Relaxed structures from a DFT study of SiBrCl3 adsorbed on Si-terminated tetragonal WSi2(112)

They can include metastable forms and reference structures, such as a clean host or a free molecule. Learned potentials proposed many of the starting structures, and made any amorphous part.

A slab (BrCl3Si61W24), relaxed in rev-vdW-DF2 with the first 48 atoms held:
89
Lattice="12.8777 0 0 -3.2607 9.6582 0 0 0 27.5" pbc="T T F"
Si 3.079 3.092 6
Si 9.518 3.092 6
Si -0.154 6.311 6
Si 6.285 6.311 6
Si 3.051 9.531 6
Si 9.49 9.531 6
Si 5.51 2.3 6.67
Si 11.949 2.3 6.67
Si 2.276 5.519 6.67
Si 8.715 5.519 6.67
Si -0.957 8.739 6.67
Si 5.482 8.739 6.67
W 1.479 1.485 7.322
W 7.918 1.485 7.322
W 4.685 4.705 7.322
W 11.124 4.705 7.322
W 1.451 7.924 7.322
W 7.89 7.924 7.322
Si 3.887 0.671 7.973
Si 10.326 0.671 7.973
Si 0.654 3.89 7.973
Si 7.093 3.89 7.973
Si 3.86 7.109 7.973
Si 10.299 7.109 7.973
Si 3.085 3.098 8.643
Si 9.524 3.098 8.643
Si -0.148 6.317 8.643
Si 6.29 6.317 8.643
Si 3.057 9.537 8.643
Si 9.496 9.537 8.643
W 5.493 2.283 9.294
W 11.932 2.283 9.294
W 2.26 5.503 9.294
W 8.699 5.503 9.294
W -0.973 8.722 9.294
W 5.465 8.722 9.294
Si 1.462 1.468 9.946
Si 7.901 1.468 9.946
Si 4.668 4.688 9.946
Si 11.107 4.688 9.946
Si 1.435 7.907 9.946
Si 7.874 7.907 9.946
Si 3.893 0.676 10.616
Si 10.332 0.676 10.616
Si 0.66 3.896 10.616
Si 7.099 3.896 10.616
Si 3.866 7.115 10.616
Si 10.304 7.115 10.616
W 3.079 3.089 11.271
W 9.516 3.09 11.271
W -0.157 6.309 11.267
W 6.282 6.309 11.27
W 3.05 9.528 11.272
W 9.488 9.529 11.269
Si 5.506 2.297 11.883
Si 11.943 2.299 11.883
Si 2.269 5.521 11.873
Si 8.711 5.518 11.883
Si -0.961 8.737 11.88
Si 5.478 8.739 11.881
Si 1.462 1.455 12.761
Si 7.904 1.457 12.766
Si 4.673 4.674 12.757
Si 11.108 4.677 12.769
Si 1.436 7.894 12.769
Si 7.875 7.895 12.764
W 3.917 0.702 13.179
W 10.356 0.704 13.178
W 0.685 3.922 13.172
W 7.122 3.923 13.178
W 3.892 7.143 13.175
W 10.327 7.144 13.174
Si 3.085 3.046 13.887
Si 9.527 3.058 13.888
Si -0.144 6.274 13.879
Si 6.293 6.275 13.886
Si 3.06 9.492 13.889
Si 9.497 9.495 13.886
Si -0.741 2.228 14.392
Si 5.699 2.223 14.392
Si 2.484 5.428 14.366
Si 8.89 5.455 14.393
Si -0.78 8.665 14.385
Si 5.668 8.664 14.389
Cl -1.343 5.316 17.21
Br 1.336 7.508 17.442
Cl 1.699 4.061 17.722
Si 0.445 5.616 18.147
Cl 0.146 5.705 20.159

A slab (BrCl3Si61W24), relaxed in rev-vdW-DF2 with the first 48 atoms held:
89
Lattice="12.8777 0 0 -3.2607 9.6582 0 0 0 27.5" pbc="T T F"
Si 3.079 3.092 6
Si 9.518 3.092 6
Si -0.154 6.311 6
Si 6.285 6.311 6
Si 3.051 9.531 6
Si 9.49 9.531 6
Si 5.51 2.3 6.67
Si 11.949 2.3 6.67
Si 2.276 5.519 6.67
Si 8.715 5.519 6.67
Si -0.957 8.739 6.67
Si 5.482 8.739 6.67
W 1.479 1.485 7.322
W 7.918 1.485 7.322
W 4.685 4.705 7.322
W 11.124 4.705 7.322
W 1.451 7.924 7.322
W 7.89 7.924 7.322
Si 3.887 0.671 7.973
Si 10.326 0.671 7.973
Si 0.654 3.89 7.973
Si 7.093 3.89 7.973
Si 3.86 7.109 7.973
Si 10.299 7.109 7.973
Si 3.085 3.098 8.643
Si 9.524 3.098 8.643
Si -0.148 6.317 8.643
Si 6.29 6.317 8.643
Si 3.057 9.537 8.643
Si 9.496 9.537 8.643
W 5.493 2.283 9.294
W 11.932 2.283 9.294
W 2.26 5.503 9.294
W 8.699 5.503 9.294
W -0.973 8.722 9.294
W 5.465 8.722 9.294
Si 1.462 1.468 9.946
Si 7.901 1.468 9.946
Si 4.668 4.688 9.946
Si 11.107 4.688 9.946
Si 1.435 7.907 9.946
Si 7.874 7.907 9.946
Si 3.893 0.676 10.616
Si 10.332 0.676 10.616
Si 0.66 3.896 10.616
Si 7.099 3.896 10.616
Si 3.866 7.115 10.616
Si 10.304 7.115 10.616
W 3.077 3.089 11.27
W 9.516 3.09 11.27
W -0.156 6.309 11.27
W 6.284 6.308 11.274
W 3.048 9.529 11.272
W 9.489 9.528 11.271
Si 5.505 2.299 11.881
Si 11.945 2.3 11.88
Si 2.27 5.518 11.882
Si 8.711 5.517 11.884
Si -0.962 8.738 11.883
Si 5.475 8.74 11.869
Si 1.465 1.456 12.765
Si 7.903 1.457 12.768
Si 4.669 4.675 12.761
Si 11.109 4.676 12.763
Si 1.437 7.895 12.764
Si 7.88 7.894 12.759
W 3.917 0.704 13.179
W 10.358 0.705 13.168
W 0.684 3.923 13.178
W 7.124 3.923 13.18
W 3.889 7.141 13.173
W 10.328 7.142 13.179
Si 3.086 3.055 13.886
Si 9.529 3.052 13.885
Si -0.145 6.273 13.886
Si 6.29 6.268 13.892
Si 3.061 9.491 13.891
Si 9.497 9.495 13.887
Si -0.748 2.226 14.389
Si 5.695 2.223 14.387
Si 2.471 5.441 14.39
Si 8.906 5.441 14.395
Si -0.767 8.661 14.391
Si 5.682 8.655 14.353
Br 8.336 1.858 17.251
Cl 7.978 9.604 17.562
Cl 5.025 8.082 17.742
Si 9.313 0.129 18.211
Cl 9.308 0.367 20.235

A slab (BrCl3Si61W24), relaxed in rev-vdW-DF2 with the first 48 atoms held:
89
Lattice="12.8777 0 0 -3.2607 9.6582 0 0 0 27.5" pbc="T T F"
Si 3.079 3.092 6
Si 9.518 3.092 6
Si -0.154 6.311 6
Si 6.285 6.311 6
Si 3.051 9.531 6
Si 9.49 9.531 6
Si 5.51 2.3 6.67
Si 11.949 2.3 6.67
Si 2.276 5.519 6.67
Si 8.715 5.519 6.67
Si -0.957 8.739 6.67
Si 5.482 8.739 6.67
W 1.479 1.485 7.322
W 7.918 1.485 7.322
W 4.685 4.705 7.322
W 11.124 4.705 7.322
W 1.451 7.924 7.322
W 7.89 7.924 7.322
Si 3.887 0.671 7.973
Si 10.326 0.671 7.973
Si 0.654 3.89 7.973
Si 7.093 3.89 7.973
Si 3.86 7.109 7.973
Si 10.299 7.109 7.973
Si 3.085 3.098 8.643
Si 9.524 3.098 8.643
Si -0.148 6.317 8.643
Si 6.29 6.317 8.643
Si 3.057 9.537 8.643
Si 9.496 9.537 8.643
W 5.493 2.283 9.294
W 11.932 2.283 9.294
W 2.26 5.503 9.294
W 8.699 5.503 9.294
W -0.973 8.722 9.294
W 5.465 8.722 9.294
Si 1.462 1.468 9.946
Si 7.901 1.468 9.946
Si 4.668 4.688 9.946
Si 11.107 4.688 9.946
Si 1.435 7.907 9.946
Si 7.874 7.907 9.946
Si 3.893 0.676 10.616
Si 10.332 0.676 10.616
Si 0.66 3.896 10.616
Si 7.099 3.896 10.616
Si 3.866 7.115 10.616
Si 10.304 7.115 10.616
W 3.077 3.09 11.27
W 9.515 3.09 11.267
W -0.156 6.309 11.272
W 6.282 6.309 11.269
W 3.05 9.529 11.271
W 9.49 9.528 11.271
Si 5.506 2.298 11.883
Si 11.942 2.301 11.874
Si 2.272 5.519 11.881
Si 8.711 5.517 11.88
Si -0.961 8.736 11.883
Si 5.477 8.738 11.882
Si 1.468 1.455 12.758
Si 7.903 1.458 12.77
Si 4.669 4.676 12.763
Si 11.108 4.675 12.77
Si 1.437 7.896 12.766
Si 7.874 7.894 12.761
W 3.917 0.704 13.178
W 10.358 0.703 13.172
W 0.686 3.924 13.175
W 7.122 3.924 13.175
W 3.89 7.143 13.178
W 10.329 7.141 13.179
Si 3.086 3.056 13.886
Si 9.527 3.055 13.879
Si -0.146 6.274 13.888
Si 6.291 6.276 13.886
Si 3.061 9.498 13.888
Si 9.497 9.487 13.887
Si -0.725 2.211 14.368
Si 5.678 2.24 14.392
Si 2.46 5.447 14.39
Si 8.889 5.448 14.387
Si -0.77 8.664 14.393
Si 5.67 8.668 14.389
Cl 8.272 1.895 17.184
Br 10.903 4.136 17.495
Cl 11.333 0.692 17.703
Si 10.043 2.21 18.147
Cl 9.72 2.247 20.157

A slab (BrCl3Si61W24), relaxed in rev-vdW-DF2 with the first 48 atoms held:
89
Lattice="12.8777 0 0 -3.2607 9.6582 0 0 0 27.5" pbc="T T F"
Si 3.079 3.092 6
Si 9.518 3.092 6
Si -0.154 6.311 6
Si 6.285 6.311 6
Si 3.051 9.531 6
Si 9.49 9.531 6
Si 5.51 2.3 6.67
Si 11.949 2.3 6.67
Si 2.276 5.519 6.67
Si 8.715 5.519 6.67
Si -0.957 8.739 6.67
Si 5.482 8.739 6.67
W 1.479 1.485 7.322
W 7.918 1.485 7.322
W 4.685 4.705 7.322
W 11.124 4.705 7.322
W 1.451 7.924 7.322
W 7.89 7.924 7.322
Si 3.887 0.671 7.973
Si 10.326 0.671 7.973
Si 0.654 3.89 7.973
Si 7.093 3.89 7.973
Si 3.86 7.109 7.973
Si 10.299 7.109 7.973
Si 3.085 3.098 8.643
Si 9.524 3.098 8.643
Si -0.148 6.317 8.643
Si 6.29 6.317 8.643
Si 3.057 9.537 8.643
Si 9.496 9.537 8.643
W 5.493 2.283 9.294
W 11.932 2.283 9.294
W 2.26 5.503 9.294
W 8.699 5.503 9.294
W -0.973 8.722 9.294
W 5.465 8.722 9.294
Si 1.462 1.468 9.946
Si 7.901 1.468 9.946
Si 4.668 4.688 9.946
Si 11.107 4.688 9.946
Si 1.435 7.907 9.946
Si 7.874 7.907 9.946
Si 3.893 0.676 10.616
Si 10.332 0.676 10.616
Si 0.66 3.896 10.616
Si 7.099 3.896 10.616
Si 3.866 7.115 10.616
Si 10.304 7.115 10.616
W 3.077 3.089 11.27
W 9.515 3.09 11.272
W -0.157 6.31 11.271
W 6.283 6.309 11.271
W 3.049 9.528 11.27
W 9.489 9.527 11.273
Si 5.505 2.299 11.883
Si 11.942 2.3 11.869
Si 2.273 5.519 11.88
Si 8.71 5.519 11.883
Si -0.962 8.738 11.883
Si 5.476 8.738 11.882
Si 1.468 1.454 12.763
Si 7.903 1.455 12.763
Si 4.671 4.675 12.763
Si 11.108 4.676 12.762
Si 1.438 7.895 12.762
Si 7.876 7.894 12.762
W 3.918 0.704 13.179
W 10.355 0.703 13.174
W 0.685 3.925 13.169
W 7.122 3.923 13.179
W 3.89 7.142 13.178
W 10.33 7.142 13.18
Si 9.525 3.05 13.891
Si 3.085 3.053 13.886
Si -0.144 6.268 13.887
Si 6.294 6.272 13.887
Si 3.061 9.492 13.886
Si 9.497 9.488 13.892
Si -0.729 2.217 14.351
Si 5.703 2.219 14.392
Si 2.471 5.436 14.388
Si 8.914 5.435 14.391
Si -0.753 8.648 14.389
Si 5.682 8.656 14.389
Br 1.936 1.73 17.193
Cl 0.188 4.719 17.606
Cl 11.389 1.848 17.748
Si 0.277 2.773 18.21
Cl 0.55 2.706 20.228

A slab (BrCl3Si61W24), relaxed in rev-vdW-DF2 with the first 48 atoms held:
89
Lattice="12.8777 0 0 -3.2607 9.6582 0 0 0 27.5" pbc="T T F"
Si 3.079 3.092 6
Si 9.518 3.092 6
Si -0.154 6.311 6
Si 6.285 6.311 6
Si 3.051 9.531 6
Si 9.49 9.531 6
Si 5.51 2.3 6.67
Si 11.949 2.3 6.67
Si 2.276 5.519 6.67
Si 8.715 5.519 6.67
Si -0.957 8.739 6.67
Si 5.482 8.739 6.67
W 1.479 1.485 7.322
W 7.918 1.485 7.322
W 4.685 4.705 7.322
W 11.124 4.705 7.322
W 1.451 7.924 7.322
W 7.89 7.924 7.322
Si 3.887 0.671 7.973
Si 10.326 0.671 7.973
Si 0.654 3.89 7.973
Si 7.093 3.89 7.973
Si 3.86 7.109 7.973
Si 10.299 7.109 7.973
Si 3.085 3.098 8.643
Si 9.524 3.098 8.643
Si -0.148 6.317 8.643
Si 6.29 6.317 8.643
Si 3.057 9.537 8.643
Si 9.496 9.537 8.643
W 5.493 2.283 9.294
W 11.932 2.283 9.294
W 2.26 5.503 9.294
W 8.699 5.503 9.294
W -0.973 8.722 9.294
W 5.465 8.722 9.294
Si 1.462 1.468 9.946
Si 7.901 1.468 9.946
Si 4.668 4.688 9.946
Si 11.107 4.688 9.946
Si 1.435 7.907 9.946
Si 7.874 7.907 9.946
Si 3.893 0.676 10.616
Si 10.332 0.676 10.616
Si 0.66 3.896 10.616
Si 7.099 3.896 10.616
Si 3.866 7.115 10.616
Si 10.304 7.115 10.616
W 3.077 3.09 11.271
W 9.518 3.089 11.271
W -0.156 6.309 11.27
W 6.283 6.31 11.268
W 3.049 9.529 11.27
W 9.488 9.528 11.272
Si 5.504 2.3 11.883
Si 11.944 2.297 11.883
Si 2.272 5.518 11.885
Si 8.708 5.521 11.873
Si -0.961 8.739 11.881
Si 5.477 8.737 11.881
Si 1.465 1.456 12.765
Si 7.902 1.455 12.762
Si 4.669 4.677 12.769
Si 11.113 4.674 12.756
Si 1.437 7.895 12.764
Si 7.876 7.895 12.766
W 3.917 0.704 13.178
W 10.356 0.702 13.179
W 0.684 3.923 13.178
W 7.124 3.922 13.172
W 3.888 7.144 13.173
W 10.331 7.143 13.175
Si 9.524 3.045 13.887
Si 3.088 3.058 13.888
Si -0.145 6.274 13.886
Si 6.293 6.272 13.883
Si 3.059 9.494 13.886
Si 9.499 9.491 13.889
Si -0.735 2.219 14.391
Si 5.7 2.227 14.391
Si 8.926 5.425 14.362
Si 2.454 5.453 14.398
Si -0.769 8.662 14.389
Si 5.667 8.658 14.387
Br 5.072 5.455 17.264
Cl 7.87 7.502 17.407
Cl 8.288 4.216 17.727
Si 7.058 5.788 18.164
Cl 6.891 5.959 20.187
